Relaxed point defects in ScHf6N8 (Fm-3m)

Each is one defect in a periodic cell, named by the atoms that it adds and removes. Nearby atoms may have rearranged, and its site needn't be the most stable one. Unless it was free, the lattice is the bulk crystal's, which may come from another functional.

Ir in place of one Sc atom (Hf36IrN48Sc5), relaxed in r2SCAN:
90
Lattice="8.9695 -4.4848 4.4848 17.939 0 0 13.4543 -4.4848 17.939" pbc="T T T"
Hf 4.489 -2.241 2.243
Hf 8.971 -2.243 2.246
Hf 13.458 -2.241 2.243
N 15.712 -2.233 2.236
Hf 17.941 -2.238 2.241
N 20.173 -2.233 2.236
N 6.741 -2.248 2.251
N 11.202 -2.248 2.251
Ir 8.973 -4.484 4.485
N 11.158 -4.484 4.486
N 15.763 -4.484 4.486
Sc 17.942 -4.483 4.486
N 20.12 -4.482 4.485
N 24.726 -4.483 4.485
N 8.973 -2.298 4.486
N 17.942 -2.309 4.48
Hf 6.729 -2.245 4.487
Hf 11.216 -2.244 4.485
N 13.45 -2.175 4.488
Hf 15.691 -2.243 4.485
Hf 20.194 -2.244 4.487
N 22.433 -2.175 4.486
Hf 11.216 -4.482 6.724
Hf 15.69 -4.482 6.725
N 17.942 -4.489 6.66
Hf 20.193 -4.484 6.726
Hf 24.668 -4.484 6.725
N 26.912 -4.483 6.671
N 6.739 -2.247 6.721
Hf 8.972 -2.245 6.724
N 11.205 -2.248 6.722
Hf 13.458 -2.237 6.73
N 15.702 -2.24 6.729
Hf 17.941 -2.245 6.724
N 20.182 -2.24 6.729
Hf 22.427 -2.239 6.732
N 13.45 -4.483 6.794
N 22.433 -4.481 6.794
N 11.282 -4.484 8.966
Sc 13.457 -4.483 8.971
N 15.632 -4.488 8.97
N 20.251 -4.489 8.969
Sc 22.427 -4.482 8.972
N 24.603 -4.484 8.965
N 13.458 -2.307 8.971
N 22.425 -2.307 8.979
Hf 20.182 -2.245 8.969
N 13.456 -4.482 11.147
N 22.428 -4.475 11.147
Hf 11.215 -4.483 11.213
Hf 15.698 -4.482 11.218
Hf 20.184 -4.483 11.213
Hf 24.671 -4.485 11.208
N 17.941 -4.491 11.279
N 26.912 -4.484 11.279
N 17.943 -6.66 13.447
Hf 15.699 -6.726 13.455
Hf 20.186 -6.721 13.457
Hf 24.669 -6.726 13.455
N 26.91 -6.66 13.454
N 15.766 -4.482 13.461
Sc 17.942 -4.484 13.454
N 20.118 -4.477 13.456
N 24.736 -4.478 13.456
Sc 26.911 -4.484 13.455
N 29.087 -4.483 13.46
N 17.935 -4.485 15.632
N 26.918 -4.483 15.632
Hf 17.942 -6.727 15.693
N 20.187 -6.726 15.697
Hf 22.426 -6.722 15.702
N 24.666 -6.726 15.697
Hf 26.912 -6.73 15.696
N 29.163 -6.718 15.704
Hf 31.396 -6.722 15.701
N 33.629 -6.719 15.705
Hf 15.701 -4.482 15.701
Hf 20.175 -4.482 15.7
Hf 24.678 -4.485 15.701
Hf 29.152 -4.485 15.702
N 13.457 -4.483 15.754
N 22.427 -4.477 15.766
N 17.935 -6.791 17.94
N 26.918 -6.791 17.938
Hf 20.175 -6.723 17.939
N 22.427 -6.657 17.946
Hf 24.678 -6.724 17.941
Hf 29.152 -6.723 17.941
N 31.397 -6.669 17.94
Hf 33.64 -6.721 17.939

Ir in place of one Hf atom (Hf35IrN48Sc6), relaxed in r2SCAN:
90
Lattice="8.9695 -4.4848 4.4848 17.939 0 0 13.4543 -4.4848 17.939" pbc="T T T"
N 15.703 -2.232 2.239
N 20.173 -2.226 2.244
N 6.736 -2.24 2.259
N 11.206 -2.246 2.253
Sc 8.97 -4.462 4.508
N 11.132 -4.472 4.497
Sc 17.939 -4.483 4.486
N 24.746 -4.472 4.498
N 8.969 -2.3 4.469
N 17.94 -2.316 4.481
Hf 6.747 -2.234 4.492
Hf 11.196 -2.232 4.492
N 13.436 -2.175 4.493
Hf 15.695 -2.244 4.484
Hf 20.182 -2.248 4.485
N 22.44 -2.175 4.492
Hf 11.192 -4.478 6.736
Hf 15.696 -4.485 6.721
N 17.938 -4.489 6.654
Hf 20.183 -4.486 6.725
Hf 24.682 -4.477 6.737
N 26.909 -4.5 6.669
N 6.765 -2.242 6.727
Ir 8.97 -2.242 6.727
N 11.174 -2.243 6.727
Hf 13.489 -2.239 6.724
N 15.69 -2.245 6.729
Hf 17.939 -2.242 6.727
N 20.188 -2.24 6.725
Hf 22.389 -2.246 6.73
N 13.438 -4.478 6.795
N 22.442 -4.477 6.795
N 11.275 -4.482 8.967
Sc 13.454 -4.485 8.97
N 15.633 -4.487 8.972
N 20.243 -4.487 8.972
Sc 22.424 -4.485 8.97
N 24.605 -4.483 8.967
Hf 6.743 -2.253 8.962
Hf 11.192 -2.251 8.963
N 13.438 -2.31 8.963
N 22.442 -2.31 8.962
N 13.47 -4.492 11.144
N 22.406 -4.493 11.144
Hf 11.212 -4.485 11.218
Hf 15.716 -4.492 11.203
Hf 20.166 -4.492 11.202
Hf 24.665 -4.484 11.214
N 17.939 -4.469 11.27
N 26.91 -4.481 11.285
N 15.777 -4.498 13.442
Sc 17.939 -4.508 13.431
N 20.102 -4.497 13.441
N 17.939 -6.669 13.47
Hf 24.666 -6.721 13.454
N 26.907 -6.654 13.458
Hf 29.152 -6.725 13.455
N 24.731 -4.483 13.455
Sc 26.909 -4.486 13.453
N 29.086 -4.484 13.456
N 17.938 -4.483 15.627
N 26.913 -4.493 15.632
Hf 17.938 -6.731 15.726
N 20.173 -6.729 15.68
Hf 22.424 -6.722 15.702
N 24.675 -6.744 15.695
Hf 26.909 -6.698 15.693
N 29.145 -6.737 15.7
Hf 31.393 -6.726 15.698
N 33.642 -6.723 15.686
Hf 15.697 -4.485 15.697
Hf 20.174 -4.488 15.698
Hf 24.666 -4.485 15.697
Hf 29.159 -4.482 15.695
N 13.456 -4.486 15.767
N 22.419 -4.477 15.761
N 17.935 -6.792 17.931
N 26.91 -6.797 17.94
Hf 20.181 -6.727 17.939
N 22.428 -6.662 17.947
Hf 24.674 -6.726 17.936
Hf 29.151 -6.727 17.939
N 31.392 -6.657 17.938
Hf 33.628 -6.729 17.942
N 20.246 -4.486 17.937
N 24.601 -4.486 17.938
Hf 31.393 -6.756 20.185
Hf 22.424 -6.723 20.152
Hf 26.909 -6.729 20.18
Hf 35.878 -6.733 20.176

Ir in place of one N atom (Hf36IrN47Sc6), relaxed in r2SCAN:
90
Lattice="8.9695 -4.4848 4.4848 17.939 0 0 13.4543 -4.4848 17.939" pbc="T T T"
Sc 0.013 0 0
Ir 3.206 -0.001 0.001
N 6.786 -0.005 0.005
Sc 8.953 0 0
N 11.136 0 0
N 6.704 -2.242 2.242
Hf 8.958 -2.226 2.226
N 11.18 -2.211 2.211
Hf 13.422 -2.25 2.25
N 15.673 -2.243 2.243
Hf 22.391 -2.234 2.234
Hf 17.929 -2.259 2.259
N 20.15 -2.274 2.274
N 24.767 -4.48 4.48
N 8.959 -2.314 4.483
N 17.931 -2.312 4.49
Hf 20.176 -2.268 4.507
Hf 6.717 -2.243 4.487
N 13.471 -2.17 4.483
Hf 15.704 -2.242 4.478
N 22.414 -2.176 4.482
Hf 11.112 -2.111 4.484
Hf 15.704 -4.481 6.734
N 17.931 -4.484 6.658
Hf 20.176 -4.462 6.701
Hf 24.657 -4.493 6.722
N 26.897 -4.483 6.654
Hf 13.422 -2.256 6.716
N 15.681 -2.254 6.724
N 6.716 -2.246 6.715
Hf 8.958 -2.221 6.741
Hf 17.936 -2.244 6.731
N 20.181 -2.231 6.737
Hf 22.421 -2.238 6.729
N 13.471 -4.486 6.801
N 22.414 -4.487 6.791
N 11.179 -2.207 6.765
Hf 11.111 -4.486 6.86
Hf 24.666 -2.279 8.945
N 11.274 -4.48 9.008
Sc 13.446 -4.486 8.969
N 15.627 -4.498 8.962
Sc 22.411 -4.491 8.963
N 24.597 -4.488 8.961
N 20.245 -4.448 8.972
N 13.443 -2.312 8.965
Hf 15.69 -2.251 8.97
N 22.422 -2.314 8.966
N 13.453 -4.484 11.144
N 22.414 -4.492 11.137
Hf 15.69 -4.482 11.201
Hf 20.181 -4.46 11.248
Hf 24.665 -4.513 11.179
Hf 29.144 -4.485 11.22
N 17.938 -4.482 11.284
N 26.898 -4.481 11.282
N 15.76 -4.487 13.418
N 24.728 -4.523 13.449
N 17.929 -6.653 13.461
Hf 20.18 -6.694 13.482
N 26.907 -6.659 13.454
Hf 29.145 -6.716 13.451
Sc 17.926 -4.478 13.461
N 20.112 -4.476 13.458
Sc 26.9 -4.484 13.455
N 29.082 -4.477 13.468
Hf 15.597 -4.484 15.565
N 17.956 -4.483 15.625
N 26.898 -4.482 15.63
N 33.603 -6.765 15.661
Hf 17.907 -6.716 15.71
N 20.166 -6.724 15.709
Hf 22.421 -6.731 15.698
N 24.665 -6.737 15.685
Hf 26.905 -6.729 15.692
N 29.14 -6.715 15.7
Hf 31.382 -6.741 15.676
Hf 20.189 -4.478 15.696
Hf 24.661 -4.507 15.722
Hf 29.14 -4.487 15.697
N 13.444 -4.483 15.769
N 22.416 -4.49 15.767
Hf 33.535 -6.86 17.94
N 17.956 -6.801 17.941
N 26.899 -6.791 17.941
Hf 20.189 -6.734 17.935
N 22.416 -6.658 17.938
Hf 24.661 -6.701 17.916
Hf 29.142 -6.722 17.948
N 31.382 -6.654 17.937

Fe in place of one Sc atom (FeHf36N48Sc5), relaxed in r2SCAN:
90
Lattice="8.9695 -4.4848 4.4848 17.939 0 0 13.4543 -4.4848 17.939" pbc="T T T"
Fe 0 0 0
N 2.13 0 0
N 6.799 0 0
Sc 8.97 0 0
N 11.14 0 0
N 15.809 0 0
Hf 4.485 -2.242 2.242
N 6.733 -2.249 2.249
N 11.207 -2.249 2.249
Hf 13.454 -2.242 2.242
N 15.701 -2.236 2.236
Hf 17.939 -2.215 2.215
N 20.176 -2.236 2.236
Hf 8.97 -2.27 2.27
N 8.97 -2.354 4.485
Hf 6.755 -2.271 4.485
Hf 11.185 -2.268 4.485
N 17.939 -2.306 4.482
N 13.453 -2.177 4.483
Hf 15.701 -2.237 4.483
Hf 20.176 -2.24 4.483
N 22.425 -2.18 4.483
N 26.908 -4.485 6.615
Hf 11.184 -4.485 6.699
Hf 15.702 -4.487 6.73
N 17.939 -4.487 6.663
Hf 20.177 -4.486 6.732
Hf 24.693 -4.485 6.702
Hf 8.97 -2.268 6.701
N 6.733 -2.25 6.721
N 11.206 -2.248 6.72
Hf 13.452 -2.248 6.721
N 15.695 -2.242 6.726
Hf 17.939 -2.239 6.73
N 20.183 -2.243 6.728
Hf 22.426 -2.248 6.721
N 13.453 -4.487 6.79
N 22.425 -4.487 6.792
N 11.275 -4.486 8.966
Sc 13.454 -4.492 8.963
N 15.634 -4.488 8.968
N 20.246 -4.486 8.97
Sc 22.424 -4.485 8.97
N 24.601 -4.484 8.968
N 13.453 -2.314 8.967
N 22.425 -2.307 8.971
Hf 6.727 -2.242 8.97
Hf 11.207 -2.247 8.967
Hf 15.697 -2.242 8.97
N 13.456 -4.487 11.14
N 22.423 -4.484 11.147
Hf 11.212 -4.485 11.212
Hf 15.702 -4.488 11.207
Hf 20.181 -4.485 11.212
Hf 24.661 -4.482 11.217
N 17.94 -4.486 11.277
N 26.907 -4.482 11.284
N 17.938 -6.662 13.453
N 26.91 -6.655 13.457
Hf 29.156 -6.722 13.457
N 15.762 -4.486 13.455
Sc 17.939 -4.485 13.454
N 20.117 -4.484 13.453
N 24.729 -4.481 13.456
Sc 26.909 -4.478 13.461
N 29.088 -4.483 13.458
N 17.938 -4.483 15.632
N 26.91 -4.483 15.634
Hf 17.937 -6.721 15.703
N 20.18 -6.726 15.696
Hf 22.424 -6.73 15.694
N 24.667 -6.728 15.698
Hf 26.91 -6.721 15.702
N 29.157 -6.721 15.704
Hf 31.393 -6.701 15.723
N 33.63 -6.72 15.703
Hf 15.67 -4.485 15.722
Hf 20.186 -4.483 15.692
Hf 24.661 -4.483 15.694
Hf 29.179 -4.485 15.725
N 13.455 -4.485 15.809
N 22.424 -4.482 15.76
N 17.938 -6.79 17.941
N 26.91 -6.792 17.941
Hf 20.186 -6.73 17.941
N 22.424 -6.663 17.941
Hf 24.662 -6.732 17.941
Hf 29.178 -6.702 17.939
Hf 33.608 -6.699 17.939
N 31.393 -6.615 17.939

Fe in place of one Hf atom (FeHf35N48Sc6, net moment 3.5 μB), relaxed in r2SCAN:
90
Lattice="8.9695 -4.4848 4.4848 17.939 0 0 13.4543 -4.4848 17.939" pbc="T T T"
N 6.8 0.001 -0.002
N 11.145 -0.001 0
Hf 13.457 -2.234 2.25
N 15.696 -2.234 2.241
N 20.183 -2.228 2.246
Hf 4.487 -2.23 2.255
N 6.731 -2.238 2.256
N 11.218 -2.243 2.251
N 8.974 -2.313 4.42
Sc 8.972 -4.472 4.496
N 11.133 -4.476 4.491
N 24.751 -4.477 4.493
N 17.939 -2.315 4.485
Hf 6.79 -2.23 4.512
Hf 11.15 -2.231 4.513
N 13.453 -2.167 4.489
Hf 15.715 -2.241 4.482
Hf 20.171 -2.241 4.481
N 22.432 -2.168 4.493
Hf 11.155 -4.457 6.738
Hf 15.712 -4.488 6.728
N 17.944 -4.484 6.653
Hf 20.168 -4.486 6.728
Hf 24.732 -4.455 6.738
N 26.91 -4.549 6.657
N 6.687 -2.241 6.729
Fe 8.973 -2.247 6.732
N 11.258 -2.24 6.727
Hf 13.477 -2.241 6.728
N 15.691 -2.24 6.727
Hf 17.942 -2.241 6.728
N 20.193 -2.241 6.729
Hf 22.406 -2.241 6.728
N 13.452 -4.476 6.801
N 22.431 -4.48 6.802
Hf 6.793 -2.251 8.943
Hf 11.155 -2.251 8.944
N 11.268 -4.483 8.97
Sc 13.457 -4.483 8.971
N 15.647 -4.484 8.971
N 20.237 -4.484 8.971
Sc 22.426 -4.483 8.971
N 24.616 -4.482 8.97
N 13.452 -2.314 8.963
N 22.431 -2.314 8.967
N 13.463 -4.49 11.14
N 22.423 -4.486 11.139
Hf 11.202 -4.478 11.213
Hf 15.76 -4.509 11.203
Hf 20.119 -4.511 11.203
Hf 24.685 -4.48 11.213
N 26.909 -4.482 11.287
N 17.944 -4.417 11.285
N 15.781 -4.49 13.449
Sc 17.942 -4.494 13.444
N 20.103 -4.489 13.448
N 17.94 -6.654 13.521
Hf 24.682 -6.726 13.46
N 26.914 -6.651 13.456
Hf 29.138 -6.725 13.458
N 24.739 -4.48 13.456
Sc 26.911 -4.477 13.461
N 29.084 -4.482 13.458
N 17.941 -4.468 15.638
N 26.912 -4.475 15.637
Hf 17.945 -6.718 15.722
N 20.183 -6.728 15.685
Hf 22.427 -6.737 15.687
N 24.67 -6.738 15.695
Hf 26.909 -6.7 15.706
N 29.157 -6.733 15.7
Hf 31.396 -6.732 15.691
N 33.636 -6.723 15.691
Hf 15.699 -4.483 15.698
Hf 20.182 -4.495 15.694
Hf 24.669 -4.483 15.698
Hf 29.156 -4.471 15.701
N 13.458 -4.499 15.756
N 22.426 -4.491 15.758
N 17.941 -6.786 17.948
Hf 20.184 -6.725 17.94
N 22.427 -6.665 17.932
Hf 24.671 -6.729 17.928
Hf 29.154 -6.726 17.94
N 31.395 -6.666 17.925
Sc 22.427 -4.489 17.934
N 26.913 -6.784 17.956
Hf 33.636 -6.722 17.952
Hf 31.399 -6.75 20.175
Hf 22.424 -6.734 20.157

Fe in place of one N atom (FeHf36N47Sc6, net moment 3.3 μB), relaxed in r2SCAN:
90
Lattice="8.9695 -4.4848 4.4848 17.939 0 0 13.4543 -4.4848 17.939" pbc="T T T"
N 15.786 -0.002 0.004
N 6.701 -2.241 2.243
Hf 8.956 -2.24 2.243
N 11.193 -2.231 2.234
Hf 13.429 -2.204 2.207
N 15.671 -2.24 2.243
Hf 17.924 -2.242 2.245
Hf 22.396 -2.277 2.279
N 20.163 -2.25 2.252
Fe 12.947 -4.482 4.484
N 15.713 -4.48 4.483
Sc 17.913 -4.484 4.486
N 20.086 -4.483 4.486
Sc 26.883 -4.483 4.486
N 8.971 -2.316 4.488
N 17.917 -2.31 4.489
Hf 20.155 -2.26 4.491
Hf 6.723 -2.24 4.481
N 13.413 -2.246 4.484
Hf 15.711 -2.23 4.488
N 22.41 -2.174 4.481
Hf 11.152 -2.122 4.49
N 13.416 -4.484 6.725
Hf 15.712 -4.488 6.74
N 17.917 -4.481 6.659
Hf 20.154 -4.477 6.709
Hf 24.66 -4.48 6.727
N 26.911 -4.48 6.653
N 6.71 -2.239 6.72
Hf 8.956 -2.236 6.737
N 11.19 -2.229 6.739
N 15.676 -2.25 6.728
Hf 17.925 -2.235 6.731
N 20.172 -2.232 6.738
Hf 22.412 -2.247 6.722
Hf 11.154 -4.482 6.847
N 22.408 -4.489 6.793
Hf 13.427 -2.208 6.761
N 11.264 -4.485 8.98
Sc 13.446 -4.485 8.962
N 15.616 -4.481 8.967
N 20.229 -4.473 8.97
Sc 22.408 -4.494 8.967
N 24.581 -4.504 8.956
N 13.443 -2.31 8.963
N 22.407 -2.328 8.966
Hf 24.649 -2.267 8.963
N 13.442 -4.487 11.129
N 22.407 -4.492 11.14
Hf 11.205 -4.48 11.211
Hf 15.683 -4.488 11.212
Hf 20.164 -4.476 11.239
Hf 24.654 -4.489 11.191
N 17.922 -4.478 11.3
N 26.897 -4.476 11.282
N 15.744 -4.482 13.445
N 17.922 -6.653 13.464
Hf 20.169 -6.704 13.462
Hf 24.66 -6.724 13.452
Hf 29.137 -6.724 13.46
N 26.897 -6.642 13.459
Sc 17.923 -4.479 13.466
N 20.096 -4.468 13.476
N 24.718 -4.492 13.457
Sc 26.9 -4.475 13.457
N 29.07 -4.479 13.453
Hf 15.637 -4.487 15.579
N 26.895 -4.478 15.631
Hf 17.911 -6.759 15.665
N 20.161 -6.726 15.707
Hf 22.41 -6.729 15.692
N 24.657 -6.735 15.689
Hf 26.896 -6.719 15.703
N 29.134 -6.717 15.696
Hf 31.38 -6.734 15.692
N 33.614 -6.736 15.686
N 17.898 -4.481 15.703
Hf 20.196 -4.485 15.687
Hf 24.64 -4.488 15.717
Hf 29.146 -4.478 15.697
N 13.456 -4.486 15.773
N 22.401 -4.486 15.767
N 26.892 -6.791 17.946
Hf 33.578 -6.845 17.939
N 17.9 -6.722 17.941
Hf 20.197 -6.738 17.945
N 22.402 -6.657 17.937
Hf 24.639 -6.706 17.933
Hf 29.145 -6.724 17.937
N 31.396 -6.651 17.937
